Relaxed structures from a DFT study of one NH3 molecule in organosilicate glass (SiCOH) with CH2 as a quarter of its bridges (modelled as Si32C16O48H32)

They can include metastable forms, forms that only their symmetry keeps from distorting, and reference structures, such as a clean host or a free molecule. Many lattices were held, and may come from another functional. Learned potentials proposed many of the starting structures, and made any amorphous part.

A cell of the film with one added NH3 (16 C, 35 H, 1 N, 48 O and 32 Si atoms), relaxed in r2SCAN+rVV10:
132
Lattice="12.4767 0.0585 -0.1955 0.0595 11.8126 0.023 -0.1961 0.0232 11.8297" pbc="T T T"
Si 1.945 10.898 0.06
H 2.257 3.837 0.163
C 2.315 2.773 0.426
C 10.296 0.253 0.515
H 7.694 8.523 0.505
H 1.274 2.46 0.602
O 0.48 11.215 0.615
Si 6.721 6.272 0.691
H 10.16 1.306 0.796
H 9.4 11.567 0.751
H 8.913 7.329 0.945
H 7.431 3.916 0.962
H 2.455 5.889 1.012
O 5.188 6.753 1.102
C 7.883 7.658 1.157
O 2.944 10.727 1.319
O 5.34 11.783 1.262
Si 11.747 11.302 1.494
C 7.165 4.728 1.65
O 4.729 3.267 1.904
O 11.402 9.752 1.92
Si 3.213 2.688 2.045
H 11.973 5.118 1.978
C 2.517 6.255 2.045
H 1.948 7.195 2.067
Si 4.027 11.547 2.192
H 8.042 4.92 2.283
Si 4.282 6.64 2.464
O 3.318 1.155 2.604
Si 5.807 4.16 2.746
Si 7.857 8.266 2.907
C 12.233 0.461 2.961
H 0.831 0.602 3.038
H 11.741 1.443 2.954
C 12.339 4.988 3.007
O 2.365 3.567 3.114
Si 1.732 5.08 3.25
O 6.638 9.313 3.167
H 12.113 3.95 3.3
O 4.982 5.443 3.346
O 4.338 8.015 3.332
O 9.255 9.008 3.251
Si 10.865 9.086 3.304
O 11.527 7.63 3.523
O 4.413 10.674 3.479
Si 5.169 9.292 3.858
O 6.432 3.288 3.956
O 7.647 7.066 3.998
H 9.037 1.971 4.089
Si 11.457 6.128 4.177
O 9.862 5.739 4.344
O 11.289 10.056 4.519
H 9.778 3.465 4.636
O 2.16 5.651 4.717
Si 12.031 11.505 4.657
C 9.113 2.655 4.951
Si 8.548 6.313 5.127
Si 7.405 3.332 5.261
O 10.99 0.659 5.49
O 5.254 9.249 5.478
H 1.557 10.207 5.513
H 1.785 0.136 5.634
C 1.104 11.156 5.822
C 7.513 5.034 5.946
C 12.191 6.038 5.89
H 6.5 5.452 6.02
Si 9.868 1.541 6.228
Si 1.518 5.54 6.21
O 6.657 2.357 6.344
O 9.07 7.339 6.289
O 6.239 11.562 6.302
H 1.374 3.06 6.398
H 12.034 7.022 6.353
H 11.582 5.331 6.472
H 2.991 3.701 6.646
Si 6.04 9.999 6.671
O 8.628 0.618 6.757
C 1.932 3.856 6.91
O 7.499 9.331 6.858
Si 7.046 0.93 6.967
H 7.89 4.936 6.975
O 2.27 6.651 7.136
H 5.009 6.94 7.275
O 10.604 2.23 7.526
Si 8.457 8.21 7.516
O 11.642 10.484 7.593
Si 0.634 11.137 7.591
O 0.443 0.879 8.042
H 5.065 5.328 7.97
O 5.207 9.877 8.065
C 4.878 6.384 8.219
O 9.681 8.863 8.329
Si 11.861 1.955 8.53
O 7.584 7.272 8.515
O 1.67 10.31 8.533
O 6.72 0.993 8.557
Si 3.064 6.601 8.569
H -0.093 7.477 8.611
Si 1.727 3.702 8.741
Si 11.07 9.542 8.797
O 0.136 3.314 9.016
O 2.82 8.05 9.267
O 2.609 2.488 9.397
Si 6.215 6.953 9.382
C -0.103 8.237 9.404
Si 1.572 9.037 9.548
C 2.238 5.279 9.603
Si 5.732 9.858 9.607
O 7.268 10.444 9.617
O 9.014 0.599 9.746
Si 7.474 0.231 9.768
O 11.421 1.329 9.966
H 1.35 5.759 10.043
O 5.761 8.345 10.131
O 10.834 10.5 10.097
H 12.147 7.786 10.155
H 11.561 4.5 10.412
H 2.896 5.032 10.447
Si 10.382 0.201 10.524
H 7.601 5.345 10.572
O 4.896 10.822 10.612
H 5.918 4.887 10.661
H 10.561 5.749 10.738
C 6.592 5.756 10.729
O 2.108 0.332 10.899
Si 2.789 1.804 10.851
O 4.386 1.585 11.066
O 1.749 9.546 11.073
O 6.815 0.666 11.189
N 11.101 5.002 11.174
Si 5.265 0.309 11.496
H 10.418 4.352 11.562

A cell of the film with one added NH3 (16 C, 35 H, 1 N, 48 O and 32 Si atoms), relaxed in r2SCAN+rVV10:
132
Lattice="12.4767 0.0585 -0.1955 0.0595 11.8126 0.023 -0.1961 0.0232 11.8297" pbc="T T T"
Si 1.945 10.903 0.062
H 2.277 3.841 0.163
C 2.324 2.777 0.428
C 10.298 0.266 0.511
H 7.695 8.531 0.509
H 1.282 2.469 0.599
O 0.481 11.227 0.616
Si 6.726 6.277 0.698
H 10.17 1.321 0.785
H 9.4 11.586 0.752
H 8.916 7.335 0.935
H 7.441 3.924 0.972
H 2.47 5.883 1.01
O 5.193 6.76 1.111
C 7.888 7.664 1.158
O 2.942 10.73 1.323
O 5.337 11.789 1.261
Si 11.745 11.311 1.492
C 7.17 4.735 1.659
O 4.734 3.269 1.906
O 11.395 9.761 1.912
Si 3.22 2.689 2.048
H 11.953 5.094 2.004
C 2.52 6.254 2.041
H 1.951 7.194 2.055
Si 4.027 11.549 2.194
H 8.047 4.929 2.292
Si 4.284 6.642 2.469
O 3.321 1.157 2.61
Si 5.811 4.163 2.751
Si 7.862 8.266 2.909
C 12.232 0.461 2.964
H 0.829 0.604 3.04
H 11.738 1.441 2.966
C 12.345 4.981 3.025
O 2.371 3.569 3.116
O 6.637 9.304 3.175
H 12.127 3.947 3.335
Si 1.739 5.082 3.252
O 4.331 8.016 3.339
O 9.255 9.018 3.257
Si 10.866 9.087 3.292
O 4.981 5.444 3.351
O 11.517 7.622 3.492
O 4.417 10.675 3.48
Si 5.168 9.29 3.862
O 6.43 3.288 3.961
O 7.662 7.062 3.998
H 9.034 1.964 4.085
Si 11.461 6.135 4.181
O 9.873 5.73 4.364
O 11.31 10.038 4.515
H 9.778 3.457 4.634
O 2.166 5.661 4.714
Si 12.035 11.497 4.657
C 9.113 2.646 4.948
Si 8.553 6.308 5.134
Si 7.407 3.328 5.263
O 10.984 0.641 5.49
O 5.25 9.247 5.483
H 1.566 10.21 5.518
H 1.786 0.142 5.636
C 1.109 11.159 5.824
C 12.21 6.098 5.888
C 7.519 5.028 5.952
H 6.506 5.445 6.034
Si 9.868 1.532 6.226
Si 1.528 5.559 6.21
O 6.658 2.353 6.346
H 12.106 7.115 6.292
O 9.071 7.334 6.298
O 6.239 11.557 6.305
H 1.368 3.076 6.394
H 11.581 5.455 6.521
H 2.987 3.716 6.641
Si 6.037 9.995 6.676
O 8.628 0.613 6.76
C 1.928 3.87 6.907
O 7.494 9.322 6.865
Si 7.046 0.926 6.97
H 7.903 4.927 6.979
O 2.295 6.662 7.132
H 5.018 6.94 7.28
O 10.606 2.229 7.519
Si 8.46 8.209 7.524
O 11.644 10.493 7.597
Si 0.638 11.143 7.594
O 0.449 0.887 8.039
H 5.07 5.33 7.98
O 5.207 9.873 8.072
C 4.887 6.387 8.226
O 9.686 8.863 8.331
Si 11.863 1.96 8.526
O 7.6 7.267 8.533
O 1.674 10.316 8.537
O 6.72 0.99 8.56
Si 3.074 6.61 8.572
H -0.081 7.503 8.576
Si 1.722 3.711 8.739
Si 11.077 9.544 8.798
O 0.131 3.324 9.005
O 2.827 8.058 9.272
O 2.604 2.498 9.399
Si 6.221 6.952 9.392
C -0.096 8.239 9.391
H 11.176 5.055 9.577
C 2.232 5.29 9.599
Si 1.573 9.041 9.55
Si 5.734 9.857 9.613
O 7.27 10.442 9.623
O 9.014 0.6 9.744
H 9.925 6.11 9.711
Si 7.475 0.23 9.771
O 11.422 1.33 9.958
H 1.339 5.775 10.023
H 12.132 7.756 10.117
O 5.767 8.345 10.138
O 10.835 10.501 10.098
N 10.516 5.466 10.238
Si 10.384 0.204 10.521
H 9.914 4.697 10.531
H 2.878 5.046 10.452
H 7.582 5.323 10.581
O 4.896 10.821 10.616
H 5.892 4.898 10.676
C 6.583 5.753 10.739
Si 2.792 1.808 10.849
O 2.112 0.337 10.902
O 4.39 1.589 11.057
O 1.746 9.551 11.076
O 6.817 0.666 11.192
Si 5.265 0.312 11.495

A cell of the film with one added NH3 (16 C, 35 H, 1 N, 48 O and 32 Si atoms), relaxed in r2SCAN+rVV10:
132
Lattice="12.4767 0.0585 -0.1955 0.0595 11.8126 0.023 -0.1961 0.0232 11.8297" pbc="T T T"
Si 1.897 10.954 0.03
H 2.253 3.903 0.152
H 11.039 8.058 0.249
N 11.094 7.042 0.336
C 2.28 2.838 0.414
C 10.248 0.292 0.484
H 7.606 8.582 0.492
H 1.233 2.542 0.578
H 12.067 6.839 0.566
O 0.433 11.257 0.596
Si 6.65 6.324 0.672
H 9.352 11.604 0.716
H 10.106 1.346 0.758
H 7.374 3.975 0.944
H 8.821 7.371 0.936
H 2.383 5.97 1.002
O 5.102 6.779 1.071
C 7.794 7.715 1.142
O 5.29 11.836 1.242
O 2.899 10.768 1.284
Si 11.697 11.352 1.47
C 7.106 4.785 1.633
O 4.687 3.3 1.901
O 11.356 9.796 1.896
Si 3.169 2.732 2.036
H 11.853 5.051 2.043
C 2.445 6.311 2.043
H 1.887 7.258 2.098
Si 3.974 11.59 2.167
H 7.99 4.987 2.252
Si 4.222 6.684 2.449
O 3.256 1.193 2.583
Si 5.758 4.21 2.735
C 12.173 0.519 2.931
H 11.667 1.493 2.92
Si 7.798 8.309 2.888
H 0.768 0.672 3.01
C 12.288 5.004 3.049
O 2.322 3.613 3.105
Si 1.68 5.12 3.249
O 9.213 9.025 3.226
O 6.596 9.372 3.173
O 4.916 5.486 3.33
O 4.296 8.062 3.312
Si 10.82 9.127 3.285
H 12.094 3.987 3.428
O 11.515 7.69 3.529
O 4.356 10.717 3.455
Si 5.12 9.342 3.845
O 6.384 3.348 3.951
O 7.584 7.109 3.981
H 8.994 2.04 4.072
Si 11.41 6.188 4.181
O 9.815 5.808 4.336
O 11.225 10.119 4.489
H 9.73 3.534 4.628
Si 11.974 11.565 4.628
O 2.111 5.705 4.707
C 9.068 2.72 4.938
Si 8.494 6.372 5.112
Si 7.359 3.392 5.253
O 10.944 0.724 5.466
O 5.193 9.305 5.466
H 1.503 10.267 5.486
H 1.736 0.198 5.575
C 1.054 11.223 5.783
C 7.47 5.092 5.942
C 12.148 6.112 5.891
H 6.457 5.509 6.023
Si 9.823 1.602 6.211
Si 1.473 5.605 6.203
O 6.613 2.415 6.336
H 12.006 7.11 6.329
O 9.015 7.405 6.268
O 6.188 11.622 6.279
H 1.326 3.126 6.396
H 11.537 5.426 6.495
H 2.943 3.769 6.646
O 8.584 0.675 6.734
Si 5.987 10.059 6.652
O 7.447 9.396 6.838
Si 7.001 0.984 6.949
C 1.883 3.924 6.906
H 7.855 4.993 6.967
O 2.239 6.719 7.114
H 4.977 6.987 7.252
O 10.56 2.29 7.509
Si 8.411 8.279 7.495
O 11.602 10.589 7.573
Si 0.6 11.229 7.556
O 0.418 0.971 8.003
H 5.024 5.38 7.958
O 5.158 9.937 8.049
C 4.843 6.438 8.2
O 9.647 8.937 8.288
O 6.678 1.036 8.54
Si 11.822 2.023 8.512
Si 3.032 6.671 8.546
O 7.545 7.346 8.505
H -0.092 7.587 8.478
O 1.647 10.402 8.488
Si 1.672 3.774 8.737
Si 11.039 9.612 8.75
O 0.087 3.381 9.014
C 12.361 8.37 9.107
O 2.799 8.132 9.227
O 2.567 2.568 9.392
Si 6.176 7.01 9.366
Si 1.546 9.119 9.489
C 2.187 5.363 9.586
Si 5.681 9.91 9.591
O 7.219 10.486 9.608
O 8.974 0.628 9.717
Si 7.431 0.273 9.751
O 11.387 1.356 9.931
H 1.291 5.856 9.994
H 12.138 7.818 10.027
O 5.704 8.396 10.114
O 10.8 10.529 10.081
H 2.828 5.128 10.445
Si 10.344 0.237 10.495
H 5.892 4.932 10.625
H 7.568 5.421 10.575
O 4.845 10.876 10.595
C 6.549 5.811 10.71
Si 2.748 1.868 10.837
O 2.057 0.401 10.884
O 4.344 1.641 11.047
O 1.69 9.612 11.025
O 6.772 0.713 11.171
H 10.719 6.669 11.245
Si 5.22 0.363 11.478

A cell of the film with one added NH3 (16 C, 35 H, 1 N, 48 O and 32 Si atoms), relaxed in r2SCAN+rVV10:
132
Lattice="12.4767 0.0585 -0.1955 0.0595 11.8126 0.023 -0.1961 0.0232 11.8297" pbc="T T T"
Si 1.988 10.829 0.037
H 2.293 3.793 0.134
C 2.314 2.727 0.391
H 8.216 10.291 0.434
C 10.544 0.562 0.504
H 1.264 2.435 0.542
H 9.732 9.668 0.475
H 10.901 1.598 0.609
H 7.683 8.318 0.586
Si 6.703 6.133 0.708
O 0.56 11.143 0.668
H 9.516 0.528 0.87
H 7.321 3.745 0.945
H 2.468 5.827 0.968
H 8.903 7.136 1.025
O 5.174 6.655 1.083
C 7.876 7.466 1.246
O 5.364 11.774 1.236
O 3.03 10.619 1.255
Si 11.806 11.368 1.5
C 7.12 4.574 1.634
O 4.697 3.178 1.942
O 11.293 9.84 1.884
Si 3.179 2.609 2.027
H 11.927 5.037 2.002
C 2.506 6.186 2.003
H 1.933 7.125 2.025
H 8.03 4.74 2.226
Si 4.05 11.485 2.152
Si 4.266 6.578 2.445
O 3.274 1.065 2.558
Si 5.773 4.084 2.769
C 12.327 0.438 2.995
H 11.879 1.44 3.012
C 12.332 4.957 3.019
Si 7.854 8.158 2.958
H 0.933 0.53 3.088
O 2.316 3.488 3.087
O 6.635 9.22 3.143
Si 1.727 5.019 3.218
O 9.241 8.95 3.245
O 4.96 5.388 3.338
O 4.321 7.962 3.301
Si 10.848 9.086 3.262
H 12.097 3.94 3.371
O 11.531 7.623 3.402
O 4.443 10.627 3.447
Si 5.166 9.23 3.834
H 9.013 1.913 4.044
O 6.4 3.27 4.01
O 7.653 7.03 4.119
Si 11.485 6.159 4.156
O 9.905 5.751 4.383
O 11.319 10.009 4.49
H 9.78 3.404 4.579
O 2.19 5.608 4.664
Si 12.07 11.456 4.657
C 9.113 2.597 4.903
Si 8.6 6.28 5.212
Si 7.424 3.29 5.273
O 11.002 0.603 5.462
O 5.252 9.205 5.453
H 1.575 10.134 5.524
H 1.832 0.064 5.598
C 12.271 6.156 5.847
C 1.142 11.099 5.814
C 7.603 4.965 6.019
Si 9.879 1.494 6.186
H 6.603 5.394 6.172
Si 1.567 5.536 6.167
H 12.241 7.194 6.209
O 6.676 2.307 6.342
H 1.384 3.052 6.347
O 6.246 11.508 6.329
O 9.131 7.305 6.373
H 11.619 5.582 6.52
H 3.005 3.687 6.586
O 8.646 0.567 6.727
Si 6.03 9.94 6.661
O 7.48 9.252 6.848
C 1.949 3.841 6.862
Si 7.067 0.884 6.969
H 8.03 4.804 7.02
O 2.373 6.62 7.077
H 5.08 6.916 7.276
O 10.616 2.221 7.457
O 11.672 10.454 7.537
Si 8.483 8.207 7.563
Si 0.662 11.123 7.574
O 0.458 0.871 7.988
H 5.125 5.309 7.986
O 5.161 9.792 8.036
C 4.937 6.367 8.222
H 12.369 7.529 8.342
O 9.669 8.939 8.376
Si 11.87 1.955 8.472
Si 3.116 6.575 8.534
O 1.686 10.299 8.532
O 6.762 0.996 8.556
O 7.639 7.272 8.589
Si 1.738 3.675 8.693
Si 11.111 9.564 8.782
O 0.146 3.316 8.938
O 2.838 8.022 9.224
C -0.095 8.211 9.348
O 2.598 2.449 9.365
Si 6.248 6.935 9.411
Si 1.582 9 9.511
O 7.222 10.43 9.51
C 2.273 5.25 9.553
Si 5.701 9.827 9.571
O 9.044 0.55 9.721
Si 7.504 0.193 9.752
O 11.429 1.34 9.895
H 1.381 5.737 9.978
H 12.143 7.743 10.085
O 5.778 8.33 10.15
O 11.006 10.549 10.073
H 2.919 5.001 10.405
Si 10.414 0.21 10.526
H 5.93 4.839 10.614
H 7.614 5.296 10.572
O 4.885 10.797 10.586
C 6.604 5.702 10.731
Si 2.788 1.76 10.815
O 2.129 0.279 10.883
O 4.391 1.563 11.03
O 1.75 9.482 11.046
H 8.584 9.464 10.974
O 6.823 0.618 11.166
Si 5.268 0.287 11.463
N 8.846 10.13 11.696

A cell of the film with one added NH3 (16 C, 35 H, 1 N, 48 O and 32 Si atoms), relaxed in r2SCAN+rVV10:
132
Lattice="12.0024 0.1335 0.069 0.1336 11.9619 -0.0575 0.0689 -0.0571 11.9627" pbc="T T T"
H 1.109 5.448 0.101
Si 3.207 9.634 0.065
H 7.174 0.174 0.19
H 4.373 7.593 0.398
C 4.745 8.633 0.353
O 10.425 10.031 0.457
O 5.239 2.771 0.605
C 8.249 11.803 0.587
H 8.761 0.728 0.732
O 2.344 9.801 1.44
O 6.364 4.999 1.458
Si 10.42 6.489 1.508
O 7.115 7.528 1.465
H 9.11 4.452 1.762
Si 5.947 8.653 1.759
Si 5.7 3.586 1.904
O 11.893 6 1.997
Si 10.461 9.573 2.004
O 10.224 7.985 2.098
O 6.661 10.075 2.086
C 9.085 5.45 2.217
Si 7.357 6.076 2.18
Si 7.916 11.108 2.259
O 11.898 9.991 2.596
O 6.795 2.699 2.682
Si 1.425 9.356 2.706
O 2.313 5.329 2.765
O 9.248 10.317 2.79
O 4.443 3.827 2.874
O 1.432 7.762 2.948
Si 0.978 6.206 3.095
O 5.163 8.167 3.113
H 9.311 5.327 3.286
O 7.444 0.262 3.438
O 6.857 6.247 3.738
H 4.241 11.78 3.678
Si 3.468 4.754 3.761
Si 7.174 1.784 3.964
H 9.136 3.179 4.033
O 1.966 10.127 4.012
Si 5.527 7.038 4.229
H 5.314 10.504 4.209
O 4.303 6.006 4.393
H 11.454 5.089 4.502
C 4.554 11.209 4.565
H 2.226 2.925 4.729
C 0.244 5.666 4.715
C 8.619 2.571 4.785
O 5.894 1.667 4.969
H 9.327 1.771 5.05
C 2.682 3.84 5.135
Si 3.069 10.292 5.171
H 11.769 6.675 5.255
H 11.75 9.758 5.371
O 5.832 7.746 5.657
O 3.444 8.81 5.73
Si 5.174 0.466 5.782
H 3.427 3.519 5.875
N 11.717 8.897 5.915
Si 1.337 4.824 5.953
H 9.639 5.661 6.018
H 7.902 5.902 6.172
Si 8.495 3.493 6.433
H 0.588 8.716 6.374
O 2.387 11.113 6.406
C 8.751 5.334 6.576
H 10.978 9.009 6.608
O 3.998 1.118 6.717
Si 4.686 8.318 6.654
O 6.392 11.748 6.75
O 0.502 3.809 6.939
O 1.973 5.993 6.885
H 11.076 0.269 7.024
H 6.106 3.629 7.137
O 9.786 2.872 7.236
H 9.513 11.859 7.284
Si 2.704 0.399 7.393
O 1.462 1.409 7.418
H 6.767 2.005 7.365
C 6.996 3.072 7.457
O 5.186 9.562 7.54
O 4.2 7.152 7.64
C 10.328 0.188 7.824
Si 6.309 10.653 7.956
Si 0.865 2.744 8.104
Si 2.701 6.75 8.091
O 7.737 9.921 8.059
H 11.32 6.315 8.222
Si 8.951 5.87 8.374
Si 10.094 1.912 8.508
O 8.387 7.401 8.456
O 1.841 8.07 8.465
H 1.199 10.596 8.489
O 10.185 9.363 8.583
H 10.964 4.727 8.836
O 3.204 11.832 8.82
Si 8.658 8.909 8.938
O 11.561 2.465 9.042
C 10.716 5.786 8.98
Si 10.841 10.825 8.994
O 2.001 3.348 9.075
Si 7.402 3.41 9.227
O 8.005 4.931 9.335
O 2.867 5.83 9.39
C 0.593 10.378 9.374
C 5.915 11.396 9.6
H 6.421 0.323 9.756
C 8.743 2.215 9.781
Si 1.194 8.695 9.835
H 8.312 1.247 10.06
O 6.042 3.3 10.134
H 0.888 11.112 10.134
Si 4.209 11.916 10.098
Si 2.329 4.516 10.162
O 10.002 11.362 10.302
H 6.286 10.691 10.352
O 12.088 7.792 10.466
O 4.128 1.498 10.611
Si 11.495 6.274 10.603
H 9.21 2.599 10.7
C 8.371 9.09 10.759
O 3.597 4.005 11.044
O 2.368 8.766 10.96
H 7.301 9.069 10.979
Si 4.779 2.901 11.054
C 0.828 4.951 11.121
H 8.779 8.187 11.236
O 3.638 11.022 11.341
H 0.321 4.018 11.413
H 5.372 8.603 11.368
Si 9.269 10.546 11.497
O 10.416 6.358 11.849

A cell of the film with one added NH3 (16 C, 35 H, 1 N, 48 O and 32 Si atoms), relaxed in r2SCAN+rVV10:
132
Lattice="12.0024 0.1335 0.069 0.1336 11.9619 -0.0575 0.0689 -0.0571 11.9627" pbc="T T T"
H 7.275 0.258 0.083
H 1.019 5.263 0.098
Si 3.247 9.581 0.069
O 10.475 10.054 0.338
C 4.786 8.592 0.365
H 4.413 7.556 0.465
C 8.334 11.845 0.478
H 8.875 0.746 0.638
O 5.217 2.834 0.649
O 6.394 5.05 1.479
Si 10.436 6.49 1.49
O 7.181 7.564 1.502
O 2.422 9.797 1.466
Si 6.006 8.692 1.749
Si 5.724 3.642 1.933
H 9.139 4.469 1.863
Si 10.501 9.605 1.883
O 11.921 6.018 1.976
O 10.275 8.015 2.011
O 6.7 10.137 1.991
Si 7.972 11.156 2.147
Si 7.392 6.111 2.218
C 9.118 5.485 2.277
O 11.931 10.02 2.505
O 6.835 2.76 2.693
Si 1.443 9.384 2.692
O 9.292 10.343 2.68
O 2.325 5.358 2.785
O 4.487 3.893 2.93
O 1.413 7.795 2.989
Si 0.985 6.23 3.085
O 5.245 8.257 3.137
O 7.508 0.302 3.338
H 9.352 5.405 3.348
H 4.235 11.823 3.645
Si 3.496 4.825 3.79
O 6.873 6.287 3.771
Si 7.226 1.794 3.934
O 1.941 10.152 4.021
H 9.222 3.151 4.091
H 5.32 10.535 4.128
Si 5.559 7.108 4.248
O 4.303 6.109 4.384
H 11.472 5.068 4.471
C 4.565 11.229 4.511
C 0.229 5.674 4.7
C 8.656 2.545 4.81
H 2.297 2.986 4.786
O 5.948 1.641 4.937
H 9.332 1.725 5.096
Si 3.098 10.308 5.133
C 2.717 3.924 5.178
H 11.687 6.63 5.254
Si 5.209 0.454 5.747
O 5.846 7.785 5.695
O 3.455 8.827 5.703
H 3.46 3.639 5.934
Si 1.325 4.861 5.969
H 9.554 5.656 6.04
H 7.811 5.847 6.203
H 11.192 9.772 6.302
O 2.442 11.136 6.384
Si 8.491 3.455 6.463
H 0.607 10.447 6.54
C 8.678 5.305 6.603
O 4.048 1.13 6.689
Si 4.668 8.335 6.669
O 6.402 11.689 6.704
H 10.858 0.343 6.858
O 0.494 3.818 6.922
O 1.872 6.071 6.904
N 11.911 9.946 7.003
H 0.39 8.931 7.128
H 6.093 3.495 7.165
O 1.483 1.422 7.34
O 9.795 2.893 7.283
Si 2.744 0.434 7.367
H 6.823 1.9 7.385
H 9.389 11.879 7.376
C 7.006 2.976 7.483
O 4.15 7.155 7.623
O 5.129 9.575 7.582
C 10.271 0.192 7.774
Si 6.3 10.64 7.952
Si 0.873 2.731 8.068
Si 2.656 6.782 8.111
O 7.697 9.861 8.061
H 11.219 6.382 8.226
Si 8.875 5.834 8.406
Si 10.104 1.881 8.528
O 8.259 7.337 8.521
O 1.829 8.117 8.515
O 10.134 9.2 8.577
H 10.943 4.742 8.735
Si 10.922 10.672 8.758
O 3.21 11.897 8.809
O 11.594 2.427 9.023
O 2.036 3.331 9.012
C 10.661 5.778 8.963
Si 8.604 8.849 8.966
H 1.349 10.843 9.099
Si 7.402 3.328 9.255
O 7.964 4.862 9.364
O 2.814 5.832 9.388
H 6.374 0.436 9.632
C 0.528 10.347 9.626
C 5.924 11.466 9.561
C 8.776 2.186 9.823
Si 1.178 8.659 9.931
H 8.394 1.209 10.13
O 6.033 3.196 10.149
Si 2.316 4.483 10.132
O 9.961 11.258 10.078
Si 4.212 11.914 10.099
H 6.367 10.841 10.346
O 12.108 7.693 10.506
Si 11.468 6.195 10.591
H 0.428 10.857 10.591
O 4.094 1.458 10.729
H 9.241 2.62 10.721
C 8.319 9.086 10.777
O 3.596 3.995 11.009
O 2.375 8.663 11.038
H 7.251 9.149 10.998
Si 4.763 2.878 11.088
C 0.78 4.83 11.076
H 0.275 3.872 11.272
H 8.676 8.184 11.292
O 3.656 10.939 11.282
H 5.397 8.518 11.371
Si 9.307 10.553 11.363
O 10.395 6.272 11.844

A cell of the film with one added NH3 (16 C, 35 H, 1 N, 48 O and 32 Si atoms), relaxed in r2SCAN+rVV10:
132
Lattice="12.0024 0.1335 0.069 0.1336 11.9619 -0.0575 0.0689 -0.0571 11.9627" pbc="T T T"
H 1.125 5.463 0.082
Si 3.205 9.627 0.09
H 7.176 0.183 0.158
C 4.747 8.624 0.35
H 4.385 7.581 0.392
O 10.461 10.096 0.423
O 5.251 2.788 0.628
C 8.251 11.813 0.553
H 8.763 0.737 0.699
O 6.383 5.013 1.479
Si 10.435 6.492 1.486
O 7.131 7.539 1.465
O 2.377 9.801 1.486
Si 5.956 8.659 1.749
H 9.132 4.461 1.817
Si 5.712 3.604 1.926
O 11.91 6.024 1.992
O 10.235 8.011 2.003
Si 10.481 9.595 1.956
O 6.663 10.087 2.058
C 9.108 5.474 2.237
Si 7.379 6.093 2.191
Si 7.92 11.117 2.226
O 11.904 10.004 2.579
O 6.805 2.715 2.703
Si 1.425 9.373 2.734
O 9.255 10.319 2.749
O 2.321 5.356 2.789
O 4.454 3.852 2.893
O 1.413 7.782 3.002
Si 0.975 6.22 3.109
O 5.179 8.184 3.112
H 9.343 5.393 3.308
O 7.457 0.264 3.413
O 6.882 6.278 3.749
H 4.211 11.803 3.695
Si 3.481 4.782 3.781
Si 7.186 1.777 3.967
H 9.158 3.16 4.049
O 1.941 10.142 4.048
Si 5.547 7.063 4.234
H 5.29 10.515 4.185
O 4.324 6.031 4.407
H 11.5 5.02 4.471
C 4.539 11.216 4.567
C 0.231 5.647 4.716
C 8.634 2.548 4.794
H 2.251 2.949 4.753
H 9.67 9.243 4.821
O 5.911 1.649 4.976
H 9.337 1.746 5.061
C 2.696 3.871 5.156
H 11.649 6.598 5.235
Si 3.063 10.292 5.19
N 9.796 8.402 5.384
H 8.86 8.017 5.513
O 5.861 7.773 5.66
O 3.464 8.808 5.721
Si 5.179 0.456 5.788
H 3.439 3.558 5.902
Si 1.336 4.838 5.969
H 9.575 5.673 5.986
H 7.838 5.851 6.204
H 10.092 8.724 6.307
Si 8.5 3.471 6.439
O 2.406 11.101 6.442
C 8.721 5.313 6.575
O 4.013 1.115 6.73
Si 4.696 8.318 6.656
O 6.393 11.723 6.752
O 0.514 3.808 6.949
O 1.942 6.019 6.901
H 11.095 0.281 6.994
H 6.111 3.58 7.144
O 9.804 2.876 7.241
H 9.533 11.865 7.256
Si 2.719 0.399 7.411
O 1.474 1.407 7.414
H 6.791 1.966 7.388
C 7.008 3.037 7.469
O 4.212 7.127 7.612
O 5.181 9.549 7.569
C 10.349 0.189 7.795
Si 6.31 10.64 7.969
Si 0.881 2.738 8.108
Si 2.715 6.755 8.096
O 7.738 9.907 8.068
H 11.325 6.278 8.202
Si 8.952 5.853 8.368
O 8.405 7.391 8.441
Si 10.112 1.904 8.504
O 1.893 8.082 8.505
O 10.202 9.357 8.533
H 1.219 10.592 8.508
H 10.958 4.697 8.827
O 3.211 11.85 8.845
Si 8.684 8.899 8.925
O 11.578 2.454 9.046
C 10.719 5.759 8.964
Si 10.852 10.818 8.96
O 2.022 3.333 9.079
Si 7.415 3.394 9.235
O 8.004 4.922 9.335
O 2.899 5.813 9.378
C 0.594 10.373 9.38
C 5.922 11.389 9.612
H 6.427 0.317 9.764
C 8.764 2.206 9.782
Si 1.193 8.691 9.851
H 8.332 1.239 10.059
H 0.869 11.108 10.146
Si 4.217 11.91 10.121
O 6.061 3.278 10.15
Si 2.352 4.508 10.157
O 9.986 11.363 10.248
O 12.075 7.778 10.444
H 6.299 10.684 10.363
Si 11.502 6.252 10.582
O 4.148 1.484 10.655
H 9.236 2.586 10.7
C 8.413 9.074 10.75
O 3.616 3.999 11.047
O 2.326 8.763 11.019
H 7.343 9.027 10.973
Si 4.796 2.895 11.074
C 0.849 4.949 11.108
H 8.843 8.183 11.229
H 0.349 4.017 11.414
H 5.367 8.607 11.361
O 3.639 11.007 11.354
Si 9.28 10.559 11.466
O 10.426 6.31 11.831
